Relaxed surfaces of AgAlLiInSe4 (I-4)

Miller indices refer to the conventional cell with roughly a = 5.9 Å, c = 11.1 Å. A slab's termination, or an adsorbate's site, needn't be the most stable one. Unless it was free, the lattice is the bulk crystal's, which may come from another functional.

A (101) slab (3 Ag, 3 Al, 3 In, 3 Li and 12 Se atoms), relaxed in r2SCAN+rVV10 with the first 10 atoms held:
24
Lattice="5.9577 0 0 -2.9789 6.3776 0 0 0 29.4625" pbc="T T F"
Se 1.347 5.547 11.727
Ag 2.979 3.595 12.468
Se 1.412 1.613 13.266
Li 0 6.088 13.785
Se -1.347 4.083 14.498
Al 0 2.203 15.102
Se 4.546 0.354 15.649
In 2.979 4.696 16.419
Se 1.347 2.764 16.995
Ag 2.979 0.812 17.736
Se 0.998 4.344 7.695
Ag 2.872 5.819 8.197
Li 2.74 2.787 8.577
Se 1.753 0.599 9.321
Al 0.078 4.961 9.757
Se -1.431 3.17 10.359
In -0.035 1.136 11.171
Se -1.579 5.199 18.517
Li 0.065 3.425 19.099
Se 4.76 1.295 19.678
Al 3.002 5.698 20.427
In 2.628 1.716 20.998
Se 1.497 3.983 21.111
Se -1.508 6.229 22.201

A (100) slab (4 Ag, 4 Al, 4 In, 4 Li and 16 Se atoms), relaxed in r2SCAN+rVV10:
32
Lattice="5.9577 0 0 0 11.2782 0 0 0 26.1602" pbc="T T F"
Se 4.984 7.252 7.126
Se 1.608 4.632 7.19
In 2.875 6.647 8.179
Li 2.894 3.033 8.545
Al 0.046 5.701 8.624
Ag 5.91 11.265 9.815
Se 4.596 4.237 9.905
Se 1.286 7.181 10.083
Se 3.989 9.797 10.076
Se 1.761 1.603 10.232
Ag 3.033 5.756 11.438
Li 5.781 8.767 11.537
Al 3.066 0.044 11.577
In 0.056 2.931 11.713
Se 1.499 10.105 12.954
Se 4.333 1.482 13.054
Se 4.603 7.121 13.107
Se 1.479 4.466 13.206
In 2.923 8.571 14.447
Li 3.156 3.128 14.623
Al 5.871 5.683 14.583
Ag 5.903 0.116 14.722
Se 1.217 7.242 15.928
Se 1.693 1.542 16.077
Se 4.948 4.158 16.084
Ag 3.027 5.626 16.345
Se 4.341 9.876 16.255
Al 2.932 0.062 17.536
Li 0.085 8.673 17.615
In 0.104 1.008 17.981
Se 3.953 1.613 19.034
Se 1.371 10.271 18.97

A (101) slab (3 Ag, 3 Al, 3 In, 3 Li and 12 Se atoms), relaxed in r2SCAN+rVV10 with the first 10 atoms held:
24
Lattice="5.9577 0 0 -2.9789 6.3776 0 0 0 29.4906" pbc="T T F"
Li 0 6.088 11.755
Se -1.347 4.083 12.468
Al 0 2.203 13.072
Se 4.546 0.354 13.618
In 2.979 4.696 14.389
Se 1.347 2.764 14.965
Ag 2.979 0.812 15.706
Se -1.567 5.207 16.504
Li 0 3.305 17.023
Se 4.611 1.3 17.736
Se 1.591 0.441 7.218
Se 4.451 3.038 8.122
Al -0.433 5.093 8.38
In -0.05 1.125 9.064
Se 1.41 5.441 9.772
Ag 3.121 3.424 10.37
Se 1.371 1.594 11.211
Al 2.987 5.821 18.343
Se 1.612 3.925 18.88
In 3.084 1.931 19.747
Se -1.552 6.315 20.203
Ag -0.316 3.919 20.575
Li -0.022 1.005 21.857
Se 4.08 2.515 22.012

A (110) slab (3 Ag, 3 Al, 3 In, 3 Li and 12 Se atoms), relaxed in r2SCAN+rVV10 with the first 8 atoms held:
24
Lattice="7.039 0 0 -1.9964 6.7499 0 0 0 25.1331" pbc="T T F"
Se 2.584 5.764 11.413
Ag 0 0 11.458
Se 0.248 2.638 11.504
Al 2.521 3.375 11.458
Se 3.654 2.586 13.409
In 3.519 0 13.565
Li -0.998 3.375 13.565
Se -0.918 5.888 13.72
Se 2.708 6.124 6.941
Se 0.044 2.455 7.18
Al 6.649 0.208 7.74
Ag 2.291 3.768 7.795
Se -0.809 5.991 9.187
Li 1.638 6.672 9.161
In -0.999 3.405 9.348
Se 3.639 2.443 9.568
Se 0.186 2.438 15.599
Al 0.009 0.045 15.678
Se 2.802 5.96 15.671
Ag 2.801 3.209 15.881
In 5.509 3.498 17.203
Li 3.375 0.137 17.524
Se -1.021 5.971 17.685
Se 3.527 2.496 18.277

A (102) slab (6 Ag, 6 Al, 6 In, 6 Li and 24 Se atoms), relaxed in r2SCAN+rVV10 with the first 16 atoms held:
48
Lattice="5.9577 0 0 0 16.4066 0 0 0 24.8343" pbc="T T F"
Se 1.347 3.8 11.296
Se 1.567 7.989 11.295
Ag 2.979 1.713 11.371
In 2.979 5.815 11.371
Al 2.979 9.916 11.371
Se 1.632 11.89 11.403
Li 2.979 14.018 11.371
Se 1.412 15.986 11.491
Se 4.326 9.839 13.344
Se 4.546 14.029 13.343
Li 0 3.651 13.419
Ag 0 7.753 13.419
In 0 11.855 13.419
Al 0 15.956 13.419
Se 4.611 1.523 13.451
Se 4.391 5.619 13.539
Se 1.246 8.126 6.932
Se 1.673 12.297 6.872
Se 1.154 3.882 7.183
Se 1.527 16.113 7.273
Li 2.703 2.029 7.513
Ag 2.462 6.016 7.811
In 2.527 10.015 7.79
Al 2.623 14.174 7.872
Li 0.053 7.902 9.146
Ag 0.268 12.045 9.112
Al 0.087 3.901 9.215
Se 4.511 1.994 9.257
Se 4.448 14.084 9.302
Se 4.595 5.85 9.355
In 5.929 16.3 9.363
Se 4.45 10.019 9.476
Se 1.593 3.606 15.35
Se 1.786 7.617 15.397
Se 1.385 15.817 15.37
Al 2.983 5.494 15.476
Li 2.942 9.836 15.517
In 3.077 1.413 15.595
Se 1.397 11.802 15.591
Ag 3.31 13.907 15.7
In 5.557 7.65 16.661
Ag 5.589 3.217 16.969
Al 5.487 11.831 17.018
Li 5.645 15.779 17.317
Se 4.324 5.588 17.443
Se 4.473 9.773 17.567
Se 4.173 1.319 17.846
Se 4.495 13.603 17.985
